Relaxed surfaces of Ba2NiO4 (I4/mmm)

Miller indices refer to the conventional cell with roughly a = 4.1 Å, c = 13.2 Å. A slab's termination, or an adsorbate's site, needn't be the most stable one. Unless it was free, the lattice is the bulk crystal's, which may come from another functional.

A (001) slab (4 Ba, 2 Ni and 8 O atoms, net moment 1.8 μB), relaxed in r2SCAN:
14
Lattice="3.9547 0 0 0 3.9547 0 0 0 26.0933" pbc="T T F"
O 0 0 7.921
Ba 1.977 1.977 7.961
Ni 0 0 9.792
O 1.977 0 9.77
O 0 1.977 9.77
Ba 1.977 1.977 11.626
O 0 0 11.679
O 1.977 1.977 14.414
Ba 0 0 14.468
O 1.977 0 16.323
O 0 1.977 16.323
Ni 1.977 1.977 16.301
Ba 0 0 18.133
O 1.977 1.977 18.172

A (110) slab (8 Ba, 4 Ni and 16 O atoms, net moment 4 μB), relaxed in r2SCAN:
28
Lattice="5.5927 0 0 -2.7964 6.5139 0 0 0 26.9855" pbc="T T F"
O 4.308 0 8.163
Ba 2.84 1.911 9.322
Ba 0.044 4.603 9.322
Ni 5.48 0 9.433
O 0.057 1.884 9.357
O 2.853 4.63 9.357
O 1.488 0 10.561
O 4.187 0 10.817
O 2.753 1.923 12.029
O -0.043 4.591 12.029
Ni 2.74 0 12.065
Ba -0.022 1.85 12.148
Ba 2.774 4.663 12.148
O 1.303 0 13.469
O 4.099 0 13.517
Ba 2.774 1.85 14.838
Ba -0.022 4.663 14.838
Ni 5.536 0 14.92
O -0.043 1.923 14.956
O 2.753 4.591 14.956
O 1.391 0 16.169
O 4.284 0 16.425
Ni 2.683 0 17.553
O 2.853 1.884 17.628
O 0.057 4.63 17.628
Ba 0.044 1.911 17.664
Ba 2.84 4.603 17.664
O 1.512 0 18.823

A (321) slab (20 Ba, 10 Ni and 40 O atoms, net moment 9.1 μB), relaxed in r2SCAN with the first 28 atoms held:
70
Lattice="7.0888 0 0 1.5733 13.1488 0 0 0 27.2761" pbc="T T F"
O 8.029 9.315 11.567
O 5.434 3.469 11.725
Ni 2.676 10.043 11.725
O 4.413 10.772 11.884
Ba 6.971 11.845 12.117
O 4.331 5.98 12.272
Ba 1.691 0.115 12.426
O 4.249 1.188 12.66
Ni 5.986 1.916 12.818
O 3.228 8.491 12.818
O 0.633 2.644 12.977
Ba 3.191 3.717 13.21
O 2.125 11.001 13.365
Ba 6.574 5.136 13.519
O 2.043 6.209 13.753
O 6.537 0.363 13.911
Ni 3.779 6.938 13.911
O 5.516 7.666 14.07
Ba 8.074 8.739 14.303
O 5.434 2.874 14.458
Ba 4.368 10.158 14.612
O 6.926 11.231 14.846
O 4.331 5.385 15.004
Ni 1.573 11.959 15.004
O 3.31 12.688 15.163
Ba 4.294 0.612 15.396
O 3.228 7.896 15.551
Ba 0.588 2.031 15.705
O 2.062 7.699 8.066
O 2.087 12.133 8.122
Ba 6.394 6.247 8.163
O 5.268 8.733 8.21
Ni 3.678 8.034 8.664
Ba 7.971 10.003 8.869
O 5.49 4.059 9.087
Ba 4.354 11.477 9.15
O 6.908 12.47 9.385
O 4.309 6.529 9.557
Ni 1.607 13.001 9.578
O 1.664 0.744 9.679
Ba 4.267 1.877 9.908
O 3.219 9.219 10.049
Ba 0.632 3.209 10.328
O 3.132 4.219 10.536
Ni 4.871 4.961 10.599
O 6.668 5.801 10.674
O 2.138 11.531 10.689
O 6.498 1.029 11.092
Ba 2.091 6.765 11.088
Ba 5.465 8.232 11.437
O 3.125 3.104 16.043
Ni 4.868 3.95 16.128
O 6.605 4.678 16.212
O 2.083 10.453 16.3
Ba 2.024 5.678 16.477
O 8.103 12.861 16.572
Ba 5.443 7.03 16.914
O 7.971 8.223 17.038
Ni 2.681 8.92 17.062
O 4.408 9.684 17.336
O 5.485 2.254 17.357
O 4.26 4.808 17.625
Ba 6.854 10.743 17.598
Ba 3.275 12.194 17.95
O 4.197 0.185 18.143
Ni 6.098 0.81 18.198
O 0.789 1.449 18.307
O 2.874 7.838 18.361
Ba 3.22 2.583 18.599
O 7.958 12.671 19.275

A (100) slab (12 Ba, 6 Ni and 24 O atoms, net moment 6.6 μB), relaxed in r2SCAN:
42
Lattice="3.9547 0 0 0 13.0279 0 0 0 25.6867" pbc="T T F"
O 1.977 6.514 7.749
Ba 0 4.606 7.904
Ba 0 8.422 7.904
O 1.977 0 7.976
O 0 1.784 8.04
O 0 11.244 8.04
Ni 0 0 8.154
O 1.977 4.578 9.633
O 1.977 8.449 9.633
O 0 6.514 9.676
Ni 1.977 6.514 9.651
Ba 1.977 1.827 10.025
Ba 1.977 11.201 10.025
O 0 0 10.078
O 1.977 6.514 11.685
Ba 0 4.686 11.759
Ba 0 8.342 11.759
Ni 0 0 12.024
O 1.977 0 11.986
O 0 1.913 11.988
O 0 11.115 11.988
O 1.977 4.601 13.698
O 0 6.514 13.701
Ni 1.977 6.514 13.663
O 1.977 8.427 13.698
Ba 1.977 1.828 13.927
Ba 1.977 11.2 13.927
O 0 0 14.002
O 1.977 6.514 15.609
Ba 0 4.687 15.662
Ba 0 8.341 15.662
Ni 0 0 16.036
O 1.977 0 16.011
O 0 1.936 16.054
O 0 11.092 16.054
Ni 1.977 6.514 17.532
O 1.977 4.73 17.647
O 1.977 8.298 17.647
O 0 6.514 17.711
Ba 1.977 1.908 17.783
Ba 1.977 11.12 17.783
O 0 0 17.938

A (211) slab (12 Ba, 6 Ni and 24 O atoms, net moment 5.9 μB), relaxed in r2SCAN with the first 16 atoms held:
42
Lattice="7.0888 0 0 -3.3093 8.2003 0 0 0 26.0675" pbc="T T F"
Ba 2.088 6.564 11.157
O 5.434 3.147 11.405
Ba -1.618 7.929 11.653
O 4.249 0.761 12.027
Ni 5.986 1.462 12.281
O 4.331 5.562 12.281
O 0.633 2.163 12.535
Ba 3.191 3.195 12.91
O 3.228 7.978 13.158
Ba -0.515 4.56 13.405
O 2.043 5.592 13.78
O 5.434 2.193 14.034
Ni 3.779 6.293 14.034
O -1.573 6.994 14.288
Ba 0.985 8.026 14.662
O 4.331 4.609 14.91
O -0.258 1.138 7.794
Ba -0.552 6.43 8.243
O 1.917 7.516 8.672
O -1.581 4.092 8.876
Ni 3.67 8.07 8.935
O 1.716 0.542 8.967
Ba 4.315 1.805 9.309
O 4.321 6.493 9.585
Ba 0.64 3.056 9.896
O 3.145 4.019 10.312
Ni 4.877 4.753 10.464
O 6.557 0.807 10.58
O -0.439 5.549 10.686
Ba 0.595 1.256 15.086
O 3.103 2.182 15.656
Ni 4.903 2.988 15.835
O 3.249 6.927 15.798
O -0.439 3.726 16.003
Ba 2.065 4.649 16.333
O 5.456 1.332 16.67
Ba -1.56 5.913 16.907
Ni 2.819 7.94 17.341
O 4.279 3.701 17.448
O 1.211 7.171 17.691
O -2.64 8.199 17.965
Ba 3.354 1.358 18.083

A (312) slab (18 Ba, 9 Ni and 36 O atoms, net moment 10.9 μB), relaxed in r2SCAN with the first 24 atoms held:
63
Lattice="7.0888 0 0 2.6764 11.7015 0 0 0 26.5063" pbc="T T F"
O 4.249 0.266 11.228
Ba 2.088 6.134 11.237
Ni 5.986 0.921 11.584
O 0.633 1.575 11.941
Ba 5.471 7.409 11.931
O 4.331 4.974 12.199
O 9.214 10.825 12.199
Ba 3.191 2.54 12.466
O 8.029 8.374 12.456
Ni 2.676 9.028 12.813
Ba 6.574 3.815 13.16
O 4.413 9.683 13.169
O 5.434 1.381 13.427
O 3.228 7.232 13.427
O 2.043 4.78 13.684
Ba 6.971 10.648 13.694
Ni 3.779 5.435 14.041
Ba 0.588 0.222 14.388
O 5.516 6.09 14.397
O 4.331 3.638 14.655
O 9.214 9.489 14.655
O 3.146 1.186 14.913
Ba 8.074 7.054 14.922
Ni 4.883 1.841 15.269
O 1.73 1.025 8.073
Ba 6.429 6.461 8.322
Ni 3.252 11.502 8.348
O 3.068 9.797 8.477
O 5.48 4.076 8.597
Ba 4.242 1.846 8.763
O 1.983 7.473 8.873
Ni 3.647 8.087 9.242
O 5.399 8.683 9.313
O 6.44 0.492 9.595
Ba 7.704 2.984 9.598
O 4.301 6.384 9.665
O 3.13 3.77 10.022
Ba 8.01 9.721 10.073
Ni 4.863 4.504 10.313
O 6.645 5.263 10.628
O 5.449 2.782 10.929
Ba 4.458 10.978 10.94
O 3.253 8.655 11.041
Ba 4.376 8.396 15.587
O 6.663 2.479 15.667
O 3.198 5.819 15.818
O 8.078 11.645 15.883
O 6.879 9.219 16.207
Ba 2.108 3.452 16.282
Ni 8.655 9.972 16.544
Ba 5.509 4.702 16.824
O 3.289 10.699 16.824
O 4.403 2.24 17.016
O 2.127 8.164 17.117
Ba 5.8 11.564 17.277
O 8.112 5.847 17.481
Ni 2.775 6.516 17.55
O 4.577 7.041 17.911
Ba 6.531 0.977 18.045
O 8.027 10.4 18.238
O 1.655 1.804 18.423
Ba 7.045 8.001 18.525
O 3.397 5.277 18.574

A (310) slab (18 Ba, 9 Ni and 36 O atoms, net moment 9.8 μB), relaxed in r2SCAN with the first 23 atoms held:
63
Lattice="9.0294 0 0 0.3691 9.0218 0 0 0 27.0552" pbc="T T F"
O 8.596 0.451 11.652
O 4.266 4.962 11.652
Ba 2.194 0.372 12.277
O 4.202 2.3 12.277
Ni 5.565 3.609 12.277
O 6.929 4.917 12.277
Ba 8.937 6.845 12.277
O 6.864 2.255 12.902
O 2.534 6.766 12.902
Ni 8.163 0.902 13.528
O 0.497 2.211 13.528
Ba 2.505 4.139 13.528
Ba 5.161 6.688 13.528
O 7.169 8.615 13.528
O 5.132 4.06 14.153
O 0.802 8.571 14.153
Ba 5.104 1.432 14.778
Ba 7.759 3.981 14.778
O 0.738 5.909 14.778
Ni 2.101 7.217 14.778
O 3.464 8.526 14.778
O 7.73 1.353 15.403
O 3.4 5.864 15.403
O 0.889 8.48 8.051
O 5.076 1.76 8.298
O 7.433 4.022 8.298
Ba 0.634 6.044 8.583
Ba 3.334 8.635 8.583
Ni 6.561 2.571 8.69
O 3.35 5.916 9.158
O 7.745 1.338 9.342
Ni 8.999 0.032 9.668
O 1.425 1.305 9.774
Ba 3.317 3.268 9.837
Ba 5.998 5.841 9.837
O 8.036 7.652 9.774
O 5.918 3.242 10.412
O 1.72 7.615 10.421
O 1.575 4.983 10.928
Ni 2.961 6.321 10.945
O 4.356 7.652 10.928
Ba 5.993 0.477 11.096
Ba 8.677 3.053 11.096
Ba 1.307 1.315 15.99
Ba 8.031 7.769 15.99
O 3.322 3.161 16.138
Ni 4.694 4.516 16.119
O 6.104 5.832 16.138
O 1.674 7.662 16.572
O 6.032 3.123 16.883
Ni 7.317 1.784 17.209
Ba 1.652 5.106 17.302
Ba 4.229 7.58 17.302
O 5.867 0.581 17.376
O 8.578 3.184 17.376
O 4.328 4.898 17.916
O 8.515 0.536 17.965
O 2.193 0.408 18.441
Ba 4.11 2.231 18.403
Ba 7.002 5.006 18.403
O 8.901 6.847 18.441
Ni 1.07 8.292 18.353
O 2.157 7.16 19.185
